Relaxed point defects in K4ZnMg3P4 (P-42m)

Each is one defect in a periodic cell, named by the atoms that it adds and removes. Nearby atoms may have rearranged, and its site needn't be the most stable one. Unless it was free, the lattice is the bulk crystal's, which may come from another functional.

One P vacancy (K16Mg12P15Zn4, charge -3), loosely relaxed in r2SCAN:
47
Lattice="6.1894 6.1894 -7.5907 6.1894 -6.1894 -7.5907 -6.1894 6.1894 -7.5907" pbc="T T T"
K 4.592 7.75 -20.04
K 7.859 4.318 -19.852
K 4.596 4.611 -17.891
P 10.55 1.738 -16.977
P 1.495 4.669 -16.616
P 7.62 4.737 -16.569
P 4.688 7.687 -16.619
P 4.592 1.507 -16.517
Mg 9.227 3.141 -15.346
Mg 6.117 3.111 -15.193
Mg 3.093 6.15 -15.23
Mg 0.044 9.435 -15.182
Mg 3.007 -0.015 -14.884
Mg 2.941 3 -14.925
Zn 0.438 0.214 -14.446
P 7.735 1.525 -13.875
P 1.515 7.698 -13.865
P 4.676 4.714 -13.778
K 7.739 -1.529 -12.501
K 1.479 4.756 -12.487
K -1.534 7.705 -12.534
K 4.851 1.551 -12.391
K 1.566 1.512 -10.462
K 4.667 -1.434 -10.378
K 7.726 1.542 -10.3
K -1.545 4.694 -10.273
K 4.731 4.748 -10.29
K 1.365 7.656 -10.312
P -4.559 4.608 -9.086
P 4.679 1.566 -8.959
P 1.542 4.656 -9.027
Mg 6.092 -3.326 -7.689
Zn 6.186 -0.045 -7.655
Mg -3.064 3.105 -7.667
Mg 3.251 6.266 -7.696
Zn -0.015 0.015 -7.561
Mg 3.077 0.029 -7.616
Mg 0.058 3.046 -7.636
Mg 3.104 3.123 -7.568
Zn 0.003 6.158 -7.601
P 4.64 -1.542 -6.271
P 1.557 1.529 -6.187
P -1.412 4.584 -6.224
P 4.602 4.65 -6.152
K 1.553 -1.528 -4.954
K -1.524 1.544 -4.982
K 1.459 1.466 -2.617

One P vacancy (K16Mg12P15Zn4, charge -1, atomic moments summing to 0.8 μB), relaxed in r2SCAN:
47
Lattice="6.1894 6.1894 -7.5907 6.1894 -6.1894 -7.5907 -6.1894 6.1894 -7.5907" pbc="T T T"
K 7.696 4.589 -20.01
K 4.669 4.682 -17.896
P 10.796 1.528 -16.664
P 1.523 4.725 -16.665
P 1.535 10.797 -16.681
P 4.608 1.52 -16.514
P 7.703 4.659 -16.526
Mg 0.086 3.003 -15.274
Zn 6.156 -0.005 -15.163
Zn 0.111 0.072 -15.155
Mg 3.045 3.149 -15.163
Mg 6.172 3.098 -15.155
Mg 3.09 6.205 -15.207
Mg 2.894 0.052 -15.12
P 7.723 1.516 -13.792
P 4.669 4.704 -13.791
P 1.527 7.718 -13.804
K 7.714 -1.522 -12.489
K -1.423 1.501 -12.505
K -1.505 7.71 -12.484
K 4.642 7.733 -12.479
K 4.702 1.537 -12.437
K 1.548 4.71 -12.439
K 7.734 1.536 -10.356
K 4.625 -1.496 -10.331
K 4.641 4.64 -10.315
K -1.536 4.664 -10.283
K 1.484 7.721 -10.263
K 1.558 1.525 -10.195
P -1.509 1.522 -8.987
P 1.505 4.677 -8.958
P 4.677 1.508 -8.948
Mg 3.115 -3.11 -7.612
Zn -0.004 0.006 -7.56
Mg 3.118 -0.02 -7.564
Zn 6.212 -0.016 -7.623
Mg -3.099 3.111 -7.636
Mg -0.009 3.097 -7.578
Mg 3.1 3.094 -7.561
Mg 6.201 3.119 -7.618
Mg 3.117 6.189 -7.605
P 4.74 -1.581 -6.22
P 1.529 1.519 -6.185
P -1.561 4.692 -6.221
P 4.668 4.664 -6.209
K 1.544 -1.543 -4.904
K 1.524 1.517 -2.735

One P vacancy (K16Mg12P15Zn4, charge -2, atomic moments summing to 0.4 μB), relaxed in r2SCAN:
47
Lattice="6.1894 6.1894 -7.5907 6.1894 -6.1894 -7.5907 -6.1894 6.1894 -7.5907" pbc="T T T"
K 7.705 4.536 -19.991
K 4.619 4.638 -17.876
P 10.742 1.591 -16.721
P 1.519 4.718 -16.652
P 1.585 10.746 -16.737
P 7.679 4.68 -16.555
P 4.58 1.521 -16.486
Mg 0.075 2.987 -15.233
Mg 6.146 3.115 -15.161
Mg 3.1 6.19 -15.219
Mg 2.878 0.036 -15.035
Zn 0.197 0.056 -14.984
Mg 2.989 3.106 -14.975
P 7.725 1.519 -13.827
P 4.689 4.74 -13.776
P 1.532 7.726 -13.831
K 7.711 -1.521 -12.502
K -1.415 1.508 -12.532
K -1.509 7.712 -12.499
K 4.761 1.525 -12.417
K 1.52 4.799 -12.42
K 7.747 1.509 -10.378
K 4.632 -1.488 -10.336
K 1.577 1.536 -10.295
K -1.536 4.674 -10.285
K 4.668 4.668 -10.318
K 1.457 7.724 -10.253
P -1.494 1.505 -9.021
P 4.67 1.522 -8.956
P 1.516 4.671 -8.976
Mg 3.101 -3.088 -7.653
Mg -3.084 3.102 -7.677
Zn -0.004 0.018 -7.556
Mg 3.097 -0.002 -7.581
Zn 6.207 -0.024 -7.644
Mg 0.01 3.073 -7.6
Mg 3.097 3.092 -7.556
Mg 6.214 3.143 -7.641
Zn -0.043 6.178 -7.585
Mg 3.148 6.201 -7.632
P 4.704 -1.552 -6.232
P 1.538 1.525 -6.18
P -1.526 4.645 -6.23
P 4.636 4.631 -6.188
K 1.558 -1.537 -4.922
K -1.541 1.561 -4.904
K 1.504 1.504 -2.673

One P vacancy (K16Mg12P15Zn4, charge -4, atomic moments summing to 0.4 μB), relaxed in r2SCAN:
47
Lattice="6.1894 6.1894 -7.5907 6.1894 -6.1894 -7.5907 -6.1894 6.1894 -7.5907" pbc="T T T"
K 7.639 4.619 -20.082
K 4.621 7.649 -20.09
K 4.626 4.632 -17.928
P 10.679 1.65 -16.78
P 1.649 10.673 -16.782
P 4.713 1.472 -16.717
P 1.474 4.711 -16.709
P 7.644 4.668 -16.585
P 4.664 7.642 -16.58
Mg 9.248 3.097 -15.285
Mg 3.092 9.245 -15.283
Mg 2.943 -0.006 -15.153
Mg 0.001 2.961 -15.155
Mg 2.973 2.98 -15.168
Mg 6.133 3.047 -15.247
Mg 3.043 6.132 -15.245
Zn 6.145 6.148 -15.185
P 1.494 7.693 -13.854
P 7.693 1.497 -13.848
P 4.649 4.647 -13.847
Zn 1.536 1.538 -13.479
K 7.7 4.614 -12.552
K 4.609 7.704 -12.553
K 7.667 -1.57 -12.524
K 4.667 1.47 -12.482
K 1.477 4.667 -12.47
K -1.562 7.669 -12.526
K 4.584 -1.481 -10.373
K 7.685 1.504 -10.377
K -1.481 4.575 -10.374
K 1.508 7.691 -10.369
K 4.68 4.676 -10.283
K 1.517 1.521 -10.208
P 4.649 1.526 -8.972
P 1.527 4.649 -8.972
Zn 6.153 -0.027 -7.666
Zn -0.028 6.154 -7.667
Mg 3.043 -0.006 -7.613
Mg -0.008 3.044 -7.61
Mg 6.184 3.226 -7.629
Mg 3.222 6.185 -7.63
Mg 3.067 3.065 -7.538
P 4.587 -1.498 -6.265
P -1.503 4.588 -6.267
P 1.474 1.472 -6.196
P 4.519 4.525 -6.118
K 1.41 1.407 -2.598

One interstitial P atom (K16Mg12P17Zn4, charge +1), loosely relaxed in r2SCAN:
49
Lattice="6.1894 6.1894 -7.5907 6.1894 -6.1894 -7.5907 -6.1894 6.1894 -7.5907" pbc="T T T"
K 4.691 4.687 -17.923
P 4.683 1.479 -16.64
P 1.471 4.701 -16.649
P 7.665 4.666 -16.529
P 4.67 7.668 -16.537
P 1.499 10.877 -16.545
Mg 3.078 3.089 -15.434
Mg 9.246 -0.001 -15.156
Mg 0.01 3.159 -15.152
Mg -0.006 9.249 -15.154
Mg 3.135 0.031 -15.14
Mg 6.133 3.026 -15.138
Mg 9.27 3.087 -15.116
Mg 3.018 6.153 -15.149
Mg 3.083 9.279 -15.12
P 7.733 1.521 -13.775
P 1.661 1.7 -13.806
P 4.47 4.49 -13.795
P 1.517 7.74 -13.768
P 3.151 3.004 -12.698
K 7.745 -1.577 -12.465
K 1.519 -1.46 -12.481
K -1.467 1.528 -12.484
K 7.623 4.649 -12.486
K 4.644 7.636 -12.485
K -1.565 7.738 -12.462
K 1.082 5.089 -12.18
K 5.21 0.966 -12.078
K 1.653 1.654 -10.388
K 4.513 4.51 -10.393
K -1.623 4.621 -10.261
K 1.547 7.791 -10.252
K 4.598 -1.641 -10.244
K 7.816 1.568 -10.249
P 4.692 -4.687 -8.944
P 4.672 1.495 -8.899
P 1.49 4.683 -8.91
Zn 0.223 0.225 -7.842
Zn 5.954 5.949 -7.846
Mg 3.109 -0.012 -7.56
Zn 6.158 0.016 -7.585
Mg -0.017 3.117 -7.565
Mg 3.082 3.087 -7.571
Zn 0 6.166 -7.586
P 4.619 -1.529 -6.179
P 1.495 1.503 -6.19
P -1.544 4.626 -6.18
P 4.668 4.673 -6.196
K 1.48 1.479 -2.743

One interstitial P atom (K16Mg12P17Zn4, charge +3), loosely relaxed in r2SCAN:
49
Lattice="6.1894 6.1894 -7.5907 6.1894 -6.1894 -7.5907 -6.1894 6.1894 -7.5907" pbc="T T T"
K 4.718 4.711 -17.972
P 4.678 1.485 -16.651
P 1.468 4.704 -16.665
P 7.642 4.659 -16.479
P 4.67 7.65 -16.511
Mg 3.07 3.098 -15.543
Mg 6.177 2.955 -15.208
Mg 2.967 6.192 -15.231
Mg 9.239 -0.009 -15.143
Mg 9.272 3.081 -15.086
Mg -0.004 9.243 -15.146
Mg 3.089 9.277 -15.1
P 7.705 1.517 -13.765
P 1.527 7.706 -13.771
P 1.75 1.777 -13.741
P 4.39 4.407 -13.732
P 3.116 3.042 -12.736
K 1.512 -1.497 -12.468
K -1.491 1.508 -12.476
K 7.654 4.661 -12.481
K 4.655 7.674 -12.466
K 7.758 -1.594 -12.444
K -1.576 7.755 -12.445
K 5.189 0.98 -12.078
K 1.045 5.127 -12.14
K 4.562 -1.637 -10.253
K 1.63 1.624 -10.338
K 7.82 1.609 -10.271
K 4.542 4.533 -10.341
K -1.627 4.582 -10.276
K 1.579 7.79 -10.257
P 4.708 -4.681 -8.905
P 4.672 1.488 -8.913
P -4.688 4.714 -8.916
P 1.495 4.682 -8.927
Zn 0.247 0.256 -7.834
Zn 5.919 5.921 -7.839
Mg 6.171 -2.981 -7.635
Zn 6.149 0.025 -7.582
Mg -0.014 3.121 -7.559
Mg 3.083 3.085 -7.565
Zn 0.02 6.141 -7.569
Mg -2.985 6.171 -7.625
Mg 3.118 -0.011 -7.543
P 4.656 -1.544 -6.174
P 1.499 1.502 -6.192
P -1.541 4.652 -6.176
P 4.668 4.67 -6.197
K 1.455 1.457 -2.791

One interstitial P atom (K16Mg12P17Zn4, charge -1), loosely relaxed in r2SCAN:
49
Lattice="6.1894 6.1894 -7.5907 6.1894 -6.1894 -7.5907 -6.1894 6.1894 -7.5907" pbc="T T T"
K 7.665 4.708 -20.057
K 4.664 4.64 -17.81
P 10.752 1.505 -16.719
P 1.549 4.765 -16.592
P 1.539 10.738 -16.588
P 4.688 1.492 -16.507
P 7.702 4.636 -16.52
P 4.687 7.69 -16.52
Mg 9.266 3.057 -15.184
Zn 0.036 6.232 -15.17
Mg 0.027 9.22 -15.155
Mg 6.203 3.056 -15.126
Mg 3.118 6.177 -15.12
Zn 6.191 6.162 -15.102
Mg 3.136 0.04 -15.01
Mg 3.107 3.017 -15.009
P 1.055 1.492 -14.522
P 7.81 1.493 -13.767
P 4.737 4.692 -13.768
P 1.543 7.69 -13.711
P 2.431 1.556 -12.857
K -1.305 1.523 -12.508
K 1.477 4.591 -12.459
K 7.753 -1.567 -12.429
K -1.522 7.692 -12.424
K 5.207 1.49 -12.179
K 4.482 -1.417 -10.434
K 4.528 4.524 -10.402
K 7.895 1.525 -10.281
K 1.479 7.695 -10.307
K -1.531 4.637 -10.223
K 1.535 1.51 -9.968
P 4.682 1.489 -8.896
P 1.52 4.648 -8.933
Mg 6.01 -2.864 -7.851
Zn 6.011 5.928 -7.774
Zn 0.024 6.159 -7.555
Mg 3.102 6.174 -7.606
Mg 3.101 -0.035 -7.526
Mg -3.075 3.076 -7.532
Mg 0.017 3.061 -7.532
Mg 3.108 3.071 -7.524
P 4.648 -1.521 -6.168
P -1.457 4.608 -6.175
P 4.647 4.612 -6.177
P 1.547 1.499 -6.146
K 1.561 -1.53 -4.834
K -1.492 1.513 -4.844
K 1.551 1.483 -2.597

One interstitial P atom (K16Mg12P17Zn4, charge -3), loosely relaxed in r2SCAN:
49
Lattice="6.1894 6.1894 -7.5907 6.1894 -6.1894 -7.5907 -6.1894 6.1894 -7.5907" pbc="T T T"
K 4.663 4.648 -17.69
P 4.786 1.565 -16.522
P 1.521 4.686 -16.454
Zn 6.278 0.042 -15.154
Mg 9.357 0.013 -15.126
Mg -0.007 3.076 -15.099
Mg 6.212 3.136 -15.101
Mg 3.107 6.203 -15.104
Zn 0.011 6.258 -15.141
Mg 3.01 3.028 -14.99
P 1.367 0.948 -14.665
P 4.711 4.719 -13.75
P 1.53 7.859 -13.792
P 7.736 1.554 -13.73
P 1.606 2.24 -12.898
K 1.495 -1.286 -12.534
K 4.689 1.48 -12.463
K -1.466 1.484 -12.403
K -1.515 7.764 -12.399
K 7.672 -1.525 -12.343
K 1.547 5.116 -12.286
K -1.24 4.432 -10.482
K 4.555 4.501 -10.494
K 7.788 1.415 -10.309
K 1.524 7.894 -10.276
K 4.646 -1.443 -10.239
K 1.592 1.569 -9.941
P -4.219 4.373 -9.385
P 4.479 -4.434 -9.076
P 1.524 -1.46 -8.901
P -1.423 1.462 -8.874
P 4.713 1.57 -8.898
P 1.571 4.708 -8.894
Zn 5.744 5.891 -7.987
Mg -2.862 5.954 -7.912
Mg -3.014 3.046 -7.651
Mg 6.226 3.361 -7.706
Mg 3.094 -3.026 -7.558
Zn 0.026 0.01 -7.499
Mg 3.125 0.057 -7.516
Mg 0.047 3.124 -7.51
Mg 3.199 3.196 -7.437
P 4.67 -1.448 -6.177
P -1.477 4.662 -6.156
P 1.543 1.553 -6.137
P 4.488 4.612 -5.775
K 1.585 -1.503 -4.89
K -1.496 1.587 -4.844
K 1.506 1.475 -2.624

One interstitial P atom (K16Mg12P17Zn4, charge +2, atomic moments summing to 0.5 μB), loosely relaxed in r2SCAN:
49
Lattice="6.1894 6.1894 -7.5907 6.1894 -6.1894 -7.5907 -6.1894 6.1894 -7.5907" pbc="T T T"
K 4.705 4.703 -17.954
P 4.686 1.478 -16.651
P 1.469 4.704 -16.661
P 7.651 4.66 -16.501
P 4.667 7.657 -16.517
Mg 3.076 3.092 -15.511
Mg 3.174 0.011 -15.178
Mg 6.153 2.988 -15.173
Mg 2.989 6.167 -15.187
Mg 9.239 -0.005 -15.148
Mg 9.27 3.085 -15.097
Mg -0.006 9.242 -15.147
Mg 3.085 9.277 -15.104
P 7.717 1.519 -13.766
P 1.717 1.738 -13.773
P 4.43 4.443 -13.768
P 1.521 7.72 -13.764
P 3.131 3.031 -12.737
K 7.754 -1.588 -12.453
K 1.515 -1.481 -12.475
K -1.479 1.519 -12.481
K 7.643 4.654 -12.481
K -1.575 7.749 -12.452
K 4.65 7.657 -12.475
K 1.066 5.107 -12.158
K 5.187 0.984 -12.082
K 1.639 1.635 -10.355
K 4.532 4.526 -10.358
K 7.818 1.59 -10.255
K -1.629 4.6 -10.264
K 1.567 7.794 -10.252
K 4.578 -1.642 -10.245
P 4.702 -4.681 -8.917
P 4.67 1.495 -8.911
P -4.686 4.703 -8.927
P 1.493 4.679 -8.924
Zn 0.237 0.241 -7.844
Zn 5.93 5.929 -7.849
Mg 6.193 -3.004 -7.595
Mg 3.115 -0.013 -7.551
Zn 6.15 0.023 -7.585
Mg -0.015 3.122 -7.56
Mg 3.083 3.086 -7.57
Zn 0.013 6.154 -7.583
P 4.641 -1.537 -6.174
P 1.497 1.502 -6.192
P -1.542 4.642 -6.175
P 4.669 4.672 -6.194
K 1.464 1.466 -2.773

One interstitial Mg atom (K16Mg13P16Zn4, charge +2), relaxed in r2SCAN:
49
Lattice="6.1894 6.1894 -7.5907 6.1894 -6.1894 -7.5907 -6.1894 6.1894 -7.5907" pbc="T T T"
Zn 6.205 6.16 -22.731
K 4.62 7.687 -20.081
K 4.627 4.638 -17.928
P 1.537 4.629 -16.562
P 1.511 10.794 -16.614
P 4.726 1.434 -16.496
P 4.647 7.663 -16.529
Mg 6.245 3.174 -15.286
Mg 0.018 3.093 -15.163
Mg 3.091 3.077 -15.175
Zn -0.001 6.165 -15.176
Mg 3.071 6.154 -15.168
Mg 3.07 9.232 -15.212
Mg 0.008 9.253 -15.168
Zn 6.193 6.156 -15.141
P 7.629 1.423 -13.879
Mg 5.119 1.02 -13.815
P 1.598 1.468 -13.767
P 4.69 4.59 -13.773
P 1.533 7.702 -13.776
K 1.574 -1.568 -12.474
K 7.732 -1.573 -12.456
K 7.734 4.592 -12.477
K 1.388 4.779 -12.514
K -1.525 7.686 -12.443
K 3.562 2.622 -11.543
K 4.701 -1.476 -10.357
K 7.639 1.46 -10.36
K -1.574 4.551 -10.366
K 1.62 7.751 -10.377
K 1.249 1.283 -10.271
K 4.877 4.938 -10.271
P 1.664 4.503 -9.169
P 1.551 -1.54 -9.014
P 4.692 -4.662 -8.929
P 4.708 1.452 -8.924
Zn 0.249 5.952 -7.986
Mg -3.203 6.1 -7.712
Mg 3.118 -3.095 -7.618
Mg 3.099 -0.035 -7.574
Mg 0.053 3.024 -7.64
Mg 3.146 3.019 -7.592
Mg 3.148 6.113 -7.639
P -1.46 4.715 -6.294
P 4.653 -1.563 -6.18
P 1.513 1.487 -6.196
P 4.678 4.655 -6.196
K -1.521 1.553 -4.909
K 1.523 1.54 -2.749

One interstitial Mg atom (K16Mg13P16Zn4, charge +1, atomic moments summing to 0.4 μB), relaxed in r2SCAN:
49
Lattice="6.1894 6.1894 -7.5907 6.1894 -6.1894 -7.5907 -6.1894 6.1894 -7.5907" pbc="T T T"
K 4.616 7.684 -20.083
K 4.641 4.601 -17.905
P 4.708 1.457 -16.563
P 1.537 4.627 -16.57
P 7.695 4.616 -16.573
P 4.634 7.664 -16.602
Zn 0.018 0.007 -15.152
Mg 6.19 3.079 -15.191
Zn 6.161 6.143 -15.154
Mg 3.076 6.164 -15.2
Mg 3.084 9.238 -15.246
Mg 0.012 9.275 -15.187
Mg 3.113 3.053 -15.129
P 7.736 1.409 -13.894
P 1.498 1.486 -13.786
P 4.677 4.673 -13.783
P 1.532 7.714 -13.808
Mg 5.38 0.783 -13.245
K 1.572 -1.562 -12.499
K 7.806 -1.638 -12.467
K 7.728 4.593 -12.498
K 1.36 4.809 -12.539
K -1.531 7.698 -12.501
K 3.475 2.7 -11.588
K 4.686 -1.457 -10.365
K 7.618 1.48 -10.368
K -1.593 4.579 -10.377
K 1.584 7.76 -10.379
K 1.276 1.25 -10.278
K 4.914 4.899 -10.275
P 1.616 4.55 -9.163
P 4.686 -4.66 -9
P -4.641 4.66 -8.988
P 4.683 1.48 -8.926
Zn 0.13 6.03 -7.974
Mg 0.047 3.011 -7.684
Mg 3.15 6.121 -7.68
Mg 3.117 -3.11 -7.645
Mg 6.19 -3.1 -7.605
Mg 3.082 -0.036 -7.592
Zn 6.18 -0.013 -7.616
Mg 3.129 3.037 -7.614
Mg -3.104 6.164 -7.604
P -1.433 4.615 -6.306
P 4.643 -1.554 -6.21
P 1.51 1.488 -6.222
P 4.678 4.659 -6.223
K -1.517 1.553 -4.917
K 1.561 1.525 -2.723

One interstitial Zn atom (K16Mg12P16Zn5, charge +2), loosely relaxed in r2SCAN:
49
Lattice="6.1894 6.1894 -7.5907 6.1894 -6.1894 -7.5907 -6.1894 6.1894 -7.5907" pbc="T T T"
Zn 6.173 6.191 -21.423
K 4.709 4.71 -17.807
P 10.822 1.553 -16.635
P 4.651 1.514 -16.478
P 1.513 4.652 -16.479
Mg 3.083 -0.002 -15.108
Zn 6.191 0.002 -15.106
Mg 9.295 0.002 -15.104
Mg -0.002 3.085 -15.107
Mg 3.134 3.134 -15.147
Mg 6.19 3.094 -15.108
Zn 0.001 6.192 -15.105
Mg 3.091 6.191 -15.107
Mg 0.001 9.296 -15.104
P 7.724 1.516 -13.734
P 4.66 4.662 -13.736
P 1.514 7.726 -13.732
P 1.554 1.552 -13.581
K 7.668 -1.482 -12.412
K 4.707 1.49 -12.411
K 1.488 4.708 -12.408
K -1.483 7.67 -12.409
K 1.81 -1.807 -12.14
K -1.817 1.823 -12.133
K 4.4 4.401 -10.471
K 4.708 -1.478 -10.21
K 1.483 1.483 -10.218
K 7.67 1.478 -10.209
K -1.474 4.71 -10.207
K 1.48 7.672 -10.208
P -4.63 4.632 -9.045
P 1.531 -1.529 -8.888
P -1.529 1.53 -8.887
P 4.678 1.541 -8.89
P 1.54 4.679 -8.889
Mg 3.055 3.056 -7.556
Mg 3.06 -3.058 -7.483
Zn 0 0.002 -7.515
Mg 3.099 0.002 -7.518
Mg -3.057 3.06 -7.483
Mg 0.001 3.099 -7.518
P 4.678 -1.532 -6.142
P 1.527 1.527 -6.147
P -1.533 4.679 -6.143
P 4.625 4.629 -5.982
K 1.483 -1.478 -4.819
K -1.482 1.483 -4.819
K 1.805 1.807 -2.894
Zn 0.018 0.013 -1.137

P in place of one K atom (K15Mg12P17Zn4, charge +2), relaxed in r2SCAN:
48
Lattice="6.1894 6.1894 -7.5907 6.1894 -6.1894 -7.5907 -6.1894 6.1894 -7.5907" pbc="T T T"
K 4.629 4.619 -18.022
P 4.706 1.572 -16.665
P 1.571 4.707 -16.664
Mg 3.063 3.059 -15.288
Zn 6.214 0.088 -15.23
Mg 9.306 0.051 -15.222
Zn 0.097 6.209 -15.23
Mg 0.053 9.307 -15.237
Mg 6.119 3.03 -15.114
Mg 3.036 6.109 -15.123
Zn 5.89 5.908 -14.869
P 1.514 1.511 -13.963
P 7.729 1.584 -13.806
P 1.59 7.727 -13.838
P 4.551 4.54 -13.663
K 7.767 -1.452 -12.563
K -1.443 7.765 -12.567
K 1.517 -1.32 -12.438
K -1.294 1.507 -12.412
K 4.411 1.501 -12.336
K 1.511 4.422 -12.347
K 4.72 -1.49 -10.388
K 7.741 1.537 -10.384
K -1.487 4.727 -10.391
K 1.543 7.757 -10.386
K 4.701 4.704 -10.327
P 4.652 -4.594 -9.052
P -4.593 4.649 -9.067
P 1.398 -1.324 -8.969
P -1.323 1.386 -8.961
P 4.779 1.508 -9.015
P 1.514 4.788 -9.025
P 0.969 0.951 -8.916
Mg 3.133 3.131 -7.866
Mg 6.219 -3.057 -7.676
Mg 3.338 -0.021 -7.662
Mg -0.011 3.329 -7.671
Mg -3.057 6.216 -7.682
Mg 3.186 -3.116 -7.503
Mg -3.104 3.178 -7.532
P 1.429 1.421 -6.622
P 4.67 4.669 -6.302
P 4.726 -1.512 -6.208
P -1.504 4.722 -6.221
K 1.592 -1.588 -4.854
K -1.59 1.599 -4.855
K 1.52 1.523 -2.741
Zn 0.017 0.014 -0.052

P in place of one K atom (K15Mg12P17Zn4, charge -2), loosely relaxed in r2SCAN:
48
Lattice="6.1894 6.1894 -7.5907 6.1894 -6.1894 -7.5907 -6.1894 6.1894 -7.5907" pbc="T T T"
K 4.64 4.636 -17.919
P 4.653 1.507 -16.65
P 1.514 4.615 -16.607
P 7.677 4.599 -16.573
P 1.531 10.774 -16.649
P 4.511 7.566 -16.512
Mg 3.094 3.037 -15.257
Zn 6.172 6.144 -15.253
Mg 6.164 3.027 -15.162
Mg 9.273 3.064 -15.16
Zn 0.028 6.153 -15.178
Mg 0.039 9.232 -15.174
Mg 3.084 9.215 -15.176
Zn 6.099 0.009 -15.131
Mg 9.429 0.05 -15.068
Mg 3.023 6.118 -15.137
P 1.529 1.448 -13.984
P 7.69 1.481 -13.769
P 4.645 4.592 -13.788
P 1.527 7.691 -13.707
K 7.71 -1.593 -12.602
K 1.526 4.615 -12.553
K -1.567 7.681 -12.559
K 7.716 4.624 -12.496
K 4.693 7.681 -12.545
K 1.546 -1.417 -12.409
K 4.206 1.592 -12.186
K -0.997 1.606 -12.125
K 7.737 1.455 -10.38
K 4.674 -1.555 -10.326
K -1.379 4.609 -10.303
K 4.532 4.616 -10.299
K 1.535 7.795 -10.329
P 1.549 3.018 -9.916
P 4.675 -4.666 -9.04
P 4.823 1.402 -8.92
P 1.564 5.003 -8.858
Mg 0.067 2.904 -7.825
Mg 3.043 2.982 -7.81
Mg 3.039 -0.001 -7.711
Mg -3.077 6.123 -7.679
Zn 6.219 6.137 -7.659
Mg 6.173 -3.13 -7.641
P -1.529 4.608 -6.252
P 4.657 -1.565 -6.219
P 1.521 1.484 -6.209
P 4.726 4.623 -6.218
K 1.523 1.479 -2.726

P in place of one K atom (K15Mg12P17Zn4, charge -4), loosely relaxed in r2SCAN:
48
Lattice="6.1894 6.1894 -7.5907 6.1894 -6.1894 -7.5907 -6.1894 6.1894 -7.5907" pbc="T T T"
K 4.637 4.628 -17.923
P 4.643 1.527 -16.621
P 10.799 1.549 -16.631
P 1.528 4.638 -16.612
P 1.554 10.796 -16.633
P 7.599 4.454 -16.494
P 4.457 7.586 -16.495
Mg 3.074 3.067 -15.263
Zn 6.077 6.075 -15.167
Mg 9.276 0.113 -15.071
Mg 6.152 2.972 -15.064
Mg 2.978 6.147 -15.061
Mg 0.112 9.277 -15.071
Zn 6.115 0.029 -15.021
Zn 0.028 6.099 -15.02
P 1.5 1.493 -14.083
P 4.613 4.609 -13.742
P 7.722 1.584 -13.583
P 1.589 7.73 -13.588
K -1.663 7.637 -12.755
K 7.644 -1.666 -12.746
K 1.563 -1.012 -12.152
K 4.394 1.547 -12.236
K 1.554 4.382 -12.244
K -1.014 1.553 -12.149
K 4.659 -1.477 -10.256
K 7.747 1.481 -10.296
P 1.919 1.925 -10.322
K 4.587 4.59 -10.308
K -1.466 4.659 -10.261
K 1.487 7.748 -10.317
P 4.968 1.399 -8.773
P 1.411 4.973 -8.786
Mg 2.608 0.411 -8.479
Mg 0.406 2.609 -8.475
Mg 3.085 3.089 -7.967
Zn 6.181 6.179 -7.668
Mg 6.166 -3.104 -7.624
Mg -3.094 6.163 -7.628
Mg 3.104 -3.035 -7.463
Mg -3.029 3.1 -7.466
P 1.475 1.478 -6.334
P 4.689 4.691 -6.249
P 4.785 -1.652 -6.073
P -1.637 4.781 -6.082
K 1.615 -1.45 -4.972
K -1.447 1.613 -4.975
K 1.514 1.508 -2.678

P in place of one K atom (K15Mg12P17Zn4, charge +1, atomic moments summing to 0.4 μB), loosely relaxed in r2SCAN:
48
Lattice="6.1894 6.1894 -7.5907 6.1894 -6.1894 -7.5907 -6.1894 6.1894 -7.5907" pbc="T T T"
K 4.562 4.547 -18.034
P 4.716 1.554 -16.65
P 1.559 4.717 -16.646
P 7.555 4.818 -16.604
Mg 3.095 3.091 -15.283
Mg 9.299 0.034 -15.207
Mg 3.092 6.119 -15.151
Mg 0.034 9.3 -15.215
Mg 6.129 3.083 -15.145
Zn 6.179 6.197 -14.78
P 1.539 1.538 -13.971
P 7.722 1.598 -13.817
P 1.604 7.716 -13.841
P 4.658 4.652 -13.733
K 7.745 -1.484 -12.533
K -1.483 7.739 -12.547
K 1.514 -1.293 -12.434
K -1.285 1.508 -12.424
K 4.458 1.535 -12.37
K 1.536 4.464 -12.383
K 7.731 1.541 -10.366
K 1.542 7.727 -10.372
K 4.685 -1.47 -10.345
K -1.468 4.681 -10.347
K 4.678 4.68 -10.322
P 0.659 0.632 -9.704
P 4.65 -4.613 -9.039
P -1.342 1.347 -8.998
P 4.735 1.52 -8.994
P -4.608 4.646 -9.042
P 1.525 4.739 -8.998
Mg 6.217 -3.051 -7.683
Mg 3.108 3.106 -7.732
Mg -3.047 6.217 -7.682
Zn 6.23 0.03 -7.65
Mg 3.103 0.1 -7.645
Mg 0.106 3.113 -7.635
Zn 0.035 6.227 -7.648
Mg 3.197 -3.125 -7.506
Mg -3.121 3.199 -7.51
P 4.686 -1.478 -6.266
P -1.477 4.686 -6.26
P 4.696 4.693 -6.271
P 1.546 1.544 -6.139
K 1.614 -1.548 -4.814
K -1.552 1.618 -4.81
K 1.534 1.529 -2.74
Zn 0.016 0.018 -0.046
